Relaxed structures: R3c LiNbO3(11-20) on P42/mnm MgF2(100)

1 cell of LiNbO3(11-20) on 3 of MgF2(100), with [1-10-1] along [01-1]; the film is strained by +2.5% and −0.4% in the plane and −0.6% along its normal. The learned potential PET-MAD placed the film on the substrate, for up to three pairs of terminations. DFT then relaxed up to 6 Å on each side of the interface, with the rest of the substrate held and the rest of the film rigid, and the same atoms of each slab alone.

The strained slab of R3c LiNbO3(11-20) alone (16 Li, 16 Nb and 48 O atoms), relaxed in r2SCAN+rVV10:
80
Lattice="3.0267 4.5863 0 -6.0533 4.5863 0 0 0 34.56" pbc="T T F"
O 2.305 3.754 6.781
O -0.193 5.979 7.441
O -3.108 5.656 7.717
Nb -4.196 7.328 8.095
O -0.094 3.312 8.302
Nb -1.332 4.979 8.314
Li -1.603 1.958 8.388
Li -4.298 4.253 8.546
O -2.693 3.433 9.258
O -3.047 8.056 9.383
O -4.751 5.825 9.827
O -1.19 5.736 10.007
O 1.5 5.738 10.237
Nb 0.063 0.367 10.875
Nb -2.954 2.638 10.922
Li -3.03 6.525 10.851
Li 0.123 4.278 11.055
O -4.475 3.535 11.533
O 1.8 3.487 11.816
O -1.565 3.48 11.899
O 0.294 1.217 12.54
O -0.082 5.78 12.459
O -2.979 5.807 12.795
Li -1.443 1.918 13.439
Nb -1.467 4.927 13.434
Nb 1.561 2.633 13.47
Li -4.465 4.207 13.466
O 0.049 3.515 14.108
O -2.729 3.502 14.354
O -3.109 8.064 14.45
O -4.621 5.77 14.991
O -1.218 5.797 15.087
O -1.466 1.221 15.336
Nb 0.047 0.341 15.974
Nb -2.979 2.633 16.01
Li 0.075 4.207 16.006
Li -2.956 6.504 15.98
O -4.491 3.515 16.648
O 1.811 3.502 16.894
O -1.595 3.478 16.99
O -0.081 5.77 17.532
O 0.295 1.211 17.627
O -2.979 5.807 17.876
Li -1.443 1.918 18.52
Li -4.465 4.207 18.547
Nb -1.467 4.927 18.515
Nb 1.561 2.633 18.551
O 0.049 3.515 19.189
O -2.729 3.502 19.435
O -3.109 8.064 19.531
O -4.621 5.77 20.072
O -1.218 5.797 20.168
O -1.466 1.221 20.416
Nb 0.047 0.341 21.055
Nb -2.979 2.633 21.091
Li 0.075 4.207 21.087
Li -2.956 6.504 21.06
O -4.491 3.515 21.729
O 1.803 3.504 21.979
O -1.591 3.479 22.062
O -0.048 5.764 22.616
O 0.289 1.185 22.715
O -2.969 5.825 22.99
Li -1.386 1.993 23.459
Nb 1.578 2.66 23.642
Nb -1.439 4.933 23.589
Li -4.537 4.24 23.667
O -0.01 3.443 24.28
O -2.701 3.435 24.503
O -3.232 8.108 24.693
O -4.565 5.77 25.154
O -1.184 5.722 25.251
Li -2.784 6.544 25.948
Li -0.09 4.258 26.108
Nb -2.849 2.69 26.198
O 1.41 5.6 26.208
Nb -5.724 5.03 26.423
O -1.592 7.941 26.802
O -1.699 3.679 27.076
O 0.768 1.416 27.771

The interface (48 F, 16 Li, 24 Mg, 16 Nb and 48 O atoms), relaxed in r2SCAN+rVV10:
152
Lattice="3.0267 4.5863 0 -6.0533 4.5863 0 0 0 51.84" pbc="T T F"
F -0.001 1.638 6.744
F -3.028 6.224 6.744
F -0.001 6.224 6.744
Mg -1.514 2.237 7.726
Mg -4.541 6.823 7.726
Mg -1.514 6.823 7.726
F -3.027 3.308 8.573
F 0 3.308 8.573
F -3.027 7.894 8.573
F -4.541 5.539 9.186
F -1.514 5.539 9.186
F 1.513 5.539 9.186
Mg -0.001 0.003 10.064
Mg -3.027 4.589 10.064
Mg -0.001 4.589 10.064
F -4.54 3.659 10.953
F -1.514 3.66 10.953
F 1.513 3.66 10.953
F 0 1.375 11.474
F -3.027 5.961 11.474
F 0 5.961 11.474
Mg -1.513 2.293 12.374
Mg 1.513 2.293 12.374
Mg -1.513 6.88 12.374
F -3.027 3.198 13.279
F 0 3.198 13.279
F -3.027 7.784 13.279
F -4.54 5.491 13.762
F -1.513 5.491 13.762
F 1.513 5.491 13.762
Mg 0 0 14.667
Mg -3.027 4.586 14.667
Mg 0 4.586 14.667
F -4.54 3.682 15.572
F -1.513 3.682 15.572
F 1.513 3.682 15.572
F 0 1.388 16.055
F -3.027 5.975 16.055
F 0 5.975 16.055
Mg -1.513 2.293 16.96
Mg 1.513 2.293 16.96
Mg -1.513 6.88 16.96
F -3.027 3.198 17.865
F 0 3.198 17.865
F -3.027 7.784 17.865
F -4.54 5.491 18.349
F -1.513 5.491 18.349
F 1.513 5.491 18.349
Mg 0 0 19.253
Mg -3.027 4.586 19.253
Mg 0 4.586 19.253
F -1.518 3.673 20.147
F -4.536 3.663 20.154
F 1.514 3.672 20.156
F 0.006 1.384 20.653
F -3.029 5.948 20.68
F -0.005 5.961 20.668
Mg -1.511 2.302 21.546
Mg 1.51 2.303 21.579
Mg -1.514 6.874 21.575
F -0.02 3.243 22.43
F -3.014 7.813 22.43
F -3.022 3.211 22.472
F -4.564 5.501 22.988
F -1.51 5.503 23.02
F 1.536 5.544 22.966
Mg -3.036 4.595 23.851
Mg 0.042 4.588 23.876
Mg 2.993 4.588 23.873
F 1.518 3.566 24.62
F -4.618 3.551 24.76
F -1.462 3.616 24.846
O 0.181 5.843 25.443
O -3.263 5.567 25.587
O 0.014 1.092 25.682
Li 1.755 2.696 26.164
Nb -1.488 1.994 26.387
Li -1.446 5.287 26.361
Nb -4.351 4.483 26.662
O -2.966 3.377 27.175
O -0.194 3.456 27.283
O -2.841 7.958 27.363
O 1.356 5.709 28.033
O -4.422 5.738 28.085
O -1.445 5.729 28.328
Nb 0.064 4.301 28.92
Nb -2.904 6.71 28.949
Li -0.052 0.495 29.011
Li -2.928 2.704 29.026
O 1.603 3.471 29.607
O -1.677 8.03 29.869
O -1.296 3.483 29.954
O 0.245 5.788 30.491
O -3.209 5.76 30.585
O 0.091 1.18 30.85
Nb -1.422 2.06 31.488
Li 1.577 2.78 31.521
Nb -4.449 4.353 31.525
Li -1.445 5.069 31.494
O -2.937 3.472 32.162
O -0.159 3.485 32.408
O -2.806 8.096 32.504
O -4.321 5.803 33.046
O 1.356 5.776 33.141
O -1.422 5.766 33.39
Li 0.068 0.483 34.034
Nb -2.935 6.646 34.029
Li -2.963 2.78 34.061
Nb 0.091 4.353 34.065
O 1.603 3.472 34.703
O -1.672 8.071 34.949
O -1.293 3.509 35.045
O 0.219 5.804 35.586
O -3.183 5.776 35.682
O 0.091 1.18 35.931
Nb -1.422 2.06 36.569
Li 1.577 2.78 36.601
Nb -4.449 4.353 36.605
Li -1.445 5.069 36.574
O -2.937 3.472 37.243
O -0.159 3.485 37.489
O -2.806 8.096 37.585
O -4.321 5.803 38.126
O 1.356 5.776 38.222
O -1.422 5.766 38.471
Li 0.068 0.483 39.115
Li -2.963 2.78 39.142
Nb 0.091 4.353 39.145
Nb -2.935 6.646 39.109
O 1.603 3.472 39.783
O -1.704 8.061 40.047
O -1.271 3.482 40.121
O 0.174 5.767 40.7
O -3.153 5.706 40.752
O 0.076 1.186 41.042
Li -1.444 4.951 41.526
Li 1.446 2.76 41.623
Nb -1.485 1.959 41.733
Nb -4.374 4.439 41.699
O -2.963 3.411 42.35
O -0.275 3.488 42.536
O -2.892 7.991 42.511
O -4.298 5.699 43.2
O 1.38 5.687 43.374
O -1.366 5.873 44.055
Nb -2.934 7.076 44.127
Nb -0.146 4.217 44.232
Li 0.231 0.89 44.357
Li -3.152 3.007 44.391
O 1.378 3.209 44.872
O -1.406 3.375 45.134
O -2.007 8.292 45.066

The strained slab of R3c LiNbO3(11-20) alone (16 Li, 16 Nb and 48 O atoms), relaxed in r2SCAN+rVV10:
80
Lattice="3.0267 4.5863 0 -6.0533 4.5863 0 0 0 33.6" pbc="T T F"
O 0.111 5.635 6.974
O -3.515 6.007 7.059
O -0.128 0.918 7.241
Li 1.745 3.168 7.731
Li -1.65 5.31 7.696
Nb -1.669 1.915 7.868
O -2.89 3.563 8.026
Nb -4.457 4.782 7.975
O -0.14 3.371 8.745
O -2.783 7.992 8.916
O -4.395 5.677 9.603
O 1.236 5.763 9.562
O -1.453 5.695 9.765
Nb 0.024 4.243 10.376
Nb -2.87 6.721 10.417
Li -0.065 0.459 10.482
Li -2.963 2.643 10.587
O 1.586 3.469 11.069
O -1.345 3.462 11.413
O -1.645 7.989 11.369
O 0.24 5.761 11.993
O -3.222 5.763 12.069
O 0.087 1.173 12.333
Nb -1.426 2.053 12.972
Li 1.573 2.773 13.004
Nb -4.453 4.347 13.008
Li -1.449 5.062 12.977
O -2.941 3.465 13.646
O -0.163 3.478 13.892
O -2.81 8.089 13.988
O -4.325 5.797 14.529
O 1.352 5.769 14.624
O -1.426 5.759 14.873
Li 0.064 0.476 15.517
Li -2.967 2.773 15.544
Nb 0.087 4.347 15.548
Nb -2.939 6.639 15.512
O 1.599 3.465 16.186
O -1.676 8.064 16.432
O -1.297 3.502 16.528
O 0.215 5.797 17.069
O -3.188 5.769 17.165
O 0.087 1.173 17.414
Nb -1.426 2.053 18.052
Li 1.573 2.773 18.084
Nb -4.453 4.347 18.088
Li -1.449 5.062 18.057
O -2.941 3.465 18.726
O -0.163 3.478 18.972
O -2.81 8.089 19.068
O -4.325 5.797 19.61
O 1.352 5.769 19.705
O -1.426 5.759 19.954
Li 0.064 0.476 20.598
Li -2.967 2.773 20.625
Nb 0.087 4.347 20.629
Nb -2.939 6.639 20.593
O 1.599 3.465 21.267
O -1.708 8.054 21.53
O -1.276 3.475 21.604
O -3.157 5.699 22.235
O 0.17 5.76 22.183
O 0.072 1.179 22.525
Li -1.448 4.944 23.009
Li 1.442 2.753 23.106
Nb -1.489 1.952 23.217
Nb -4.378 4.432 23.182
O -2.967 3.405 23.834
O -0.279 3.481 24.019
O -2.896 7.984 23.994
O -4.302 5.692 24.684
O 1.376 5.68 24.858
O -1.37 5.866 25.538
Nb -2.938 7.07 25.611
Nb -0.15 4.21 25.715
Li 0.227 0.883 25.84
Li -3.157 3 25.874
O 1.374 3.202 26.355
O -2.011 8.285 26.549
O -1.41 3.368 26.617
